Relaxed point defects in Sr2SnSiN4 (P21)

Each is one defect in a periodic cell, named by the atoms that it adds and removes. Nearby atoms may have rearranged, and its site needn't be the most stable one. Unless it was free, the lattice is the bulk crystal's, which may come from another functional.

Na in place of one Sr atom (N32NaSi8Sn8Sr15, charge +1), loosely relaxed in r2SCAN:
64
Lattice="-5.6478 7.4352 5.6384 5.6478 7.4352 -5.6384 -5.6565 7.4352 -5.7063" pbc="T T T"
N -0.532 13.611 -8.616
N -2.969 15.839 -7.915
Sr -1.204 11.107 -7.09
Sr -4.073 12.967 -7.112
Sn -1.38 14.958 -6.946
N -3.787 18.165 -6.275
N 0.063 8.659 -6.233
N 2.269 10.314 -6.071
N -3.441 10.377 -6.137
N -2.259 14.026 -5.346
N -5.719 12.363 -5.176
N -0.029 12.422 -5.195
N -5.537 20.271 -4.474
Sn -4.266 11.129 -4.393
Sn 1.375 11.141 -4.384
Sr 1.18 7.487 -4.262
Sr -1.74 9.155 -4.308
Sr -4.457 14.83 -4.268
Sn -4.225 18.581 -4.309
Si -1.379 5.539 -4.186
Na -4.408 7.583 -4.225
Sr 4.153 9.327 -4.225
Si -7.072 13.002 -4.227
Si -1.383 12.973 -4.205
Sr -1.553 16.738 -4.189
Si 4.019 5.602 -4.14
N -2.554 11.881 -3.506
N 0.471 9.846 -3.03
N -5.131 17.341 -2.97
N -0.523 6.193 -2.773
N -5.119 10.075 -2.838
N -6.192 13.647 -2.821
N -0.562 13.615 -2.753
N -3.059 8.209 -2.281
N -8.699 15.622 -2.267
N -3.051 15.662 -2.311
Sr -4.015 5.703 -1.571
Si 1.323 9.373 -1.564
Si -4.238 16.712 -1.551
Si -4.198 9.304 -1.541
Sr -1.164 11.147 -1.522
Sr -7.034 11.223 -1.483
Sr -4.073 12.866 -1.501
Sr -1.206 3.717 -1.413
Sn -1.368 7.432 -1.355
Sn -7.009 14.829 -1.356
Sn -1.42 14.871 -1.35
Sr -9.763 13.339 -1.249
N -5.494 8.591 -0.551
N 0.098 8.633 -0.553
N 0.105 1.108 -0.51
N -3.323 10.32 -0.394
N -2.361 13.935 0.259
N -2.229 6.643 0.355
N -7.876 14.066 0.384
N -5.71 12.327 0.467
Sn -4.294 11.085 1.274
Sr -4.407 7.312 1.426
Sr -1.644 9.178 1.424
N -8.128 11.793 2.147
N -2.624 4.522 2.186
N -2.65 11.903 2.244
N -5.129 9.872 2.727
Si -4.247 9.25 4.147

Na in place of one Sr atom (N32NaSi8Sn8Sr15, charge +3), loosely relaxed in r2SCAN:
64
Lattice="-5.6478 7.4352 5.6384 5.6478 7.4352 -5.6384 -5.6565 7.4352 -5.7063" pbc="T T T"
Si -1.423 13.033 -9.863
N -0.572 13.584 -8.409
N -3.001 15.708 -7.971
Sr -1.242 11.188 -7.143
Sr -4.031 13.097 -7.141
Sn -1.37 14.855 -7.011
N 0.079 8.764 -6.183
N -3.508 10.497 -6.227
N 2.268 10.434 -6.054
N -3.422 17.823 -6.132
N -2.278 14.129 -5.274
N -0.09 12.401 -5.176
N -5.759 19.796 -5.193
N -2.38 6.868 -5.127
N -5.711 12.505 -4.986
Sn -4.275 11.123 -4.401
Sn 1.303 11.15 -4.359
Sn -4.317 18.558 -4.433
Sr -4.595 7.504 -4.25
Sr 1.253 7.475 -4.295
Sr 4.001 9.233 -4.349
Sr -1.674 16.653 -4.307
Sr -1.652 9.404 -4.212
Si -1.434 13.012 -4.201
Si -1.652 5.746 -4.074
Sr -4.428 14.747 -4.134
N -2.591 11.89 -3.532
N -5.122 9.841 -3.049
N -5.128 17.377 -2.956
N 0.531 9.911 -2.911
N -0.547 6.181 -2.819
N -0.563 13.618 -2.775
N -8.628 15.665 -2.353
N -3.026 8.249 -2.294
N -3.014 15.761 -2.271
Sr -1.154 3.64 -1.574
Si -4.243 9.29 -1.59
Sr -6.911 10.889 -1.634
Si -4.216 16.789 -1.552
Sr -4.08 5.534 -1.506
Si 1.433 9.275 -1.509
Sr -1.179 11.184 -1.486
Na -3.553 12.766 -1.497
Sr -9.724 13.071 -1.467
Sn -1.355 7.485 -1.396
Sn -1.407 14.852 -1.362
Sn -7.076 14.972 -1.159
N -5.702 13.068 -0.768
N 0.089 1.217 -0.643
N -5.577 8.678 -0.609
N 0.156 8.541 -0.511
N -3.421 10.411 -0.515
N -2.351 6.607 0.211
N -5.897 12.61 0.371
N -2.183 14.189 0.431
Si -1.649 5.397 1.118
Sn -4.207 11.116 1.218
Sr -4.488 7.425 1.369
Sr -1.561 9.344 1.377
N -8.248 11.885 2.11
N -2.605 4.559 2.218
N -2.644 11.981 2.173
N -5.084 9.873 2.586
Si -4.236 9.312 4.071

Na in place of one Sr atom (N32NaSi8Sn8Sr15, atomic moments summing to 0.6 μB), loosely relaxed in r2SCAN:
64
Lattice="-5.6478 7.4352 5.6384 5.6478 7.4352 -5.6384 -5.6565 7.4352 -5.7063" pbc="T T T"
Si -1.412 13.043 -9.864
N -0.565 13.606 -8.404
N -3.109 15.586 -7.957
Sr -4.044 13.09 -7.194
Sr -1.25 11.173 -7.129
Sn -1.418 14.857 -7
N -0.005 8.825 -6.253
N -3.543 10.53 -6.235
N -3.397 17.809 -6.174
N 2.248 10.439 -6.096
N -2.283 14.107 -5.257
N -0.049 12.451 -5.17
N -5.719 19.869 -5.215
N -5.697 12.547 -5.005
Sr 1.157 7.353 -4.462
Sn -4.302 18.584 -4.464
Sn 1.327 11.148 -4.385
Sn -4.266 11.156 -4.404
Sr -4.55 7.468 -4.328
Sr -1.666 9.26 -4.343
Sr -1.682 16.758 -4.297
Sr 3.947 9.251 -4.242
Si -1.412 13.008 -4.191
Sr -4.461 14.827 -4.175
Si -1.559 5.649 -4.109
N -2.514 11.814 -3.558
N -5.12 9.868 -3.047
N 0.525 9.904 -2.959
N -5.14 17.413 -3.002
N -0.579 13.647 -2.754
N -0.584 6.185 -2.741
N -3.096 8.152 -2.304
N -3.06 15.754 -2.276
N -8.755 15.632 -2.244
Si -4.257 9.258 -1.606
Sr -6.775 11.113 -1.557
Na -3.508 12.772 -1.606
Si -4.27 16.805 -1.569
Sr -1.171 3.71 -1.466
Sr -4.053 5.569 -1.507
Si 1.406 9.269 -1.543
Sr -1.158 11.132 -1.464
Sr -9.657 13.127 -1.507
Sn -1.395 7.483 -1.36
Sn -6.876 14.711 -1.388
Sn -1.433 14.895 -1.344
N 0.004 1.317 -0.601
N -5.622 8.693 -0.626
N -5.453 13.111 -0.629
N 0.075 8.653 -0.527
N -3.379 10.295 -0.496
N -2.335 6.685 0.328
N -7.935 14.189 0.424
N -5.853 12.371 0.522
N -2.165 14.224 0.461
Sn -4.238 11.113 1.174
Si -1.567 5.563 1.341
Sr -4.52 7.482 1.388
Sr -1.641 9.252 1.482
N -2.618 11.948 2.128
N -2.594 4.508 2.199
N -8.277 11.894 2.163
N -5.138 9.944 2.608
Si -4.281 9.327 4.068

Na in place of one Sr atom (N32NaSi8Sn8Sr15, charge +2, atomic moments summing to 0.7 μB), loosely relaxed in r2SCAN:
64
Lattice="-5.6478 7.4352 5.6384 5.6478 7.4352 -5.6384 -5.6565 7.4352 -5.7063" pbc="T T T"
Si -1.42 13.032 -9.863
N -0.579 13.588 -8.403
N -3.06 15.637 -7.968
Sr -4.029 13.094 -7.161
Sr -1.239 11.179 -7.138
Sn -1.391 14.859 -7.006
N 0.047 8.835 -6.177
N -3.511 10.502 -6.231
N 2.276 10.452 -6.066
N -3.406 17.81 -6.149
N -2.282 14.134 -5.259
N -0.08 12.424 -5.175
N -5.741 19.816 -5.196
N -2.35 6.858 -5.081
N -5.709 12.526 -4.98
Sr 1.21 7.391 -4.365
Sn -4.278 11.128 -4.407
Sn 1.301 11.147 -4.371
Sn -4.3 18.561 -4.441
Sr -4.583 7.49 -4.264
Sr 3.972 9.226 -4.304
Sr -1.67 16.683 -4.311
Sr -1.658 9.388 -4.203
Si -1.432 13.012 -4.199
Si -1.585 5.686 -4.091
Sr -4.447 14.778 -4.139
N -2.578 11.872 -3.541
N -5.121 9.842 -3.054
N -5.13 17.382 -2.971
N 0.531 9.919 -2.918
N -0.55 6.149 -2.763
N -0.571 13.621 -2.767
N -3.049 8.21 -2.284
N -8.616 15.621 -2.311
N -3.029 15.765 -2.264
Sr -1.14 3.632 -1.56
Si -4.245 9.28 -1.596
Sr -6.845 10.979 -1.588
Sr -4.061 5.549 -1.519
Si 1.421 9.266 -1.518
Sr -1.177 11.174 -1.471
Na -3.559 12.766 -1.533
Sr -9.708 13.079 -1.475
Si -4.232 16.805 -1.547
Sn -1.362 7.473 -1.386
Sn -1.412 14.864 -1.357
Sn -7.022 14.916 -1.121
N -5.674 13.117 -0.856
N 0.09 1.23 -0.651
N -5.592 8.683 -0.617
N 0.116 8.59 -0.509
N -3.414 10.388 -0.521
N -2.348 6.633 0.254
N -5.891 12.552 0.378
N -2.172 14.196 0.436
Si -1.648 5.409 1.139
Sn -4.255 11.168 1.161
Sr -4.497 7.438 1.371
Sr -1.613 9.36 1.398
N -8.25 11.875 2.133
N -2.648 11.968 2.14
N -2.602 4.544 2.216
N -5.055 9.885 2.567
Si -4.219 9.307 4.058

Na in place of one Sr atom (N80NaSi20Sn20Sr39, charge -1), relaxed in r2SCAN:
160
Lattice="5.6434 7.4352 -11.3108 5.6434 -7.4352 -11.3108 -11.3086 7.4352 -5.7402" pbc="T T T"
N -0.573 6.224 -25.439
Sr 4.443 3.698 -24.087
Sr 1.608 5.57 -24.137
Sn -1.424 7.434 -23.997
N 0.013 8.679 -23.23
N 2.231 2.962 -23.089
N -2.286 6.635 -22.283
N -0.065 4.991 -22.155
Sn 1.369 3.734 -21.375
Sr 1.177 7.463 -21.277
Sr -1.625 9.319 -21.27
Sr 3.991 1.849 -21.225
Si -1.419 5.581 -21.178
Si 4.236 5.567 -21.143
N -2.578 4.464 -20.473
N 3.073 4.459 -20.437
N 0.523 2.525 -19.933
N 6.178 2.502 -19.915
N -0.556 6.237 -19.768
N -3.094 8.185 -19.266
N 2.528 0.722 -19.232
N 8.179 0.716 -19.193
Si -4.274 1.855 -18.554
Si -4.259 9.286 -18.552
Si 1.379 1.849 -18.53
Si 7.043 1.856 -18.498
Sr -4.047 5.597 -18.466
Sr 1.614 5.582 -18.466
Sr -4.035 13.008 -18.499
Sr 7.265 -1.863 -18.431
Sr -1.214 3.731 -18.424
Sr 4.457 3.725 -18.406
Sn -1.408 0.005 -18.317
Sn 4.243 0.013 -18.288
Sn -1.402 7.446 -18.325
N 0.036 8.707 -17.557
N 0.022 1.27 -17.544
N 5.683 1.276 -17.511
N -3.428 2.925 -17.454
N -3.406 10.373 -17.47
N 2.25 2.903 -17.421
N 7.917 2.928 -17.408
N -2.27 -0.796 -16.608
N 3.385 -0.788 -16.572
N -2.264 6.638 -16.617
N 3.387 6.634 -16.574
N -5.715 4.969 -16.508
N -0.037 4.995 -16.494
N 5.603 4.975 -16.452
N -5.707 12.42 -16.524
N 5.599 -2.451 -16.448
Sn -4.271 11.156 -15.752
Sn 7.035 -3.71 -15.671
Sn -4.27 3.729 -15.718
Sn 1.377 3.716 -15.715
Sn 7.036 3.708 -15.685
Sr -4.485 0.004 -15.637
Sr 1.173 0.011 -15.601
Sr 6.83 0.01 -15.557
Sr -1.65 1.86 -15.554
Sr 1.171 7.447 -15.602
Sr -1.637 9.303 -15.583
Si -1.408 -1.861 -15.511
Si 4.243 -1.857 -15.473
Sr 4.013 1.859 -15.537
Si -1.406 5.571 -15.516
Si 4.245 5.565 -15.475
Sr -4.449 7.382 -15.525
N 3.085 -2.979 -14.781
N -2.546 4.433 -14.842
N 3.087 4.443 -14.783
N -2.566 11.888 -14.82
N -5.103 2.461 -14.316
N 0.545 9.944 -14.287
N -5.126 9.973 -14.299
N 6.183 -4.93 -14.238
N 0.515 2.539 -14.249
N 6.183 2.503 -14.23
N -0.549 -1.211 -14.093
N 5.094 -1.201 -14.054
N -6.235 6.224 -14.126
N -0.558 6.237 -14.102
N 5.096 6.221 -14.057
N -3.109 0.688 -13.591
N 2.548 0.75 -13.555
N 2.547 8.162 -13.557
N -3.061 8.277 -13.596
Si -4.26 1.811 -12.887
Si -4.258 9.329 -12.884
Si 1.382 9.28 -12.861
Sr 1.615 -1.864 -12.79
Si 1.38 1.864 -12.848
Sr -6.757 3.787 -12.825
Sr -1.29 3.789 -12.754
Na -4.094 5.577 -12.831
Sr 1.593 5.563 -12.798
Sr -6.854 11.166 -12.792
Sr 4.458 -3.713 -12.725
Sr 4.455 3.725 -12.728
Sn -7.029 7.438 -12.676
Sn -1.445 7.416 -12.656
Sn -1.401 -0.005 -12.643
Sn 4.248 0.01 -12.609
Sn 4.241 7.429 -12.614
N 0.038 1.25 -11.871
N -5.624 8.742 -11.913
N 0.023 8.686 -11.903
N 5.673 -6.176 -11.847
N 2.245 -4.523 -11.762
N 5.714 1.233 -11.82
N -3.38 2.796 -11.741
N 2.258 2.911 -11.746
N -7.903 6.655 -10.958
N -2.263 -0.801 -10.929
N 3.37 -0.81 -10.915
N 3.375 6.629 -10.903
N -2.219 6.692 -10.889
N -0.06 -2.467 -10.817
N -5.707 4.973 -10.837
N -0.04 4.986 -10.805
Sn 1.38 -3.725 -10.05
Sn -4.249 3.73 -10.116
Sn 1.389 3.714 -10.043
Sr -4.469 7.376 -10.045
Sr 4.013 -5.58 -9.854
Sr 1.182 0.007 -9.915
Sr 4.034 1.84 -9.852
Sr -1.633 1.851 -9.902
Si -7.057 5.57 -9.867
Sr 1.157 7.442 -9.94
Sr -7.275 9.287 -9.927
Si 4.234 -1.863 -9.804
Si -1.393 5.582 -9.827
Si 4.241 5.567 -9.804
N -8.227 4.458 -9.172
N -2.555 4.453 -9.157
N 3.079 -2.993 -9.116
N 3.09 4.442 -9.108
N -5.092 2.525 -8.643
N 0.546 2.507 -8.594
N -0.542 -1.216 -8.416
N -6.208 6.228 -8.447
N -0.545 6.214 -8.394
N -3.092 0.732 -7.907
N 2.56 0.733 -7.862
N -8.757 8.169 -7.938
Si -4.251 1.862 -7.226
Si 1.4 1.854 -7.175
Sr -4.029 5.582 -7.181
Sr 1.654 -1.875 -7.119
Sr -6.834 3.726 -7.139
Sr -1.185 3.728 -7.099
Sn -1.39 -0.002 -6.974
N 0.039 1.264 -6.2
N -3.389 2.925 -6.122
N 2.251 2.923 -6.072
N -5.695 4.986 -5.182
Sn -4.256 3.726 -4.414
Sr 1.187 0.006 -4.251
Sr -1.633 1.858 -4.226
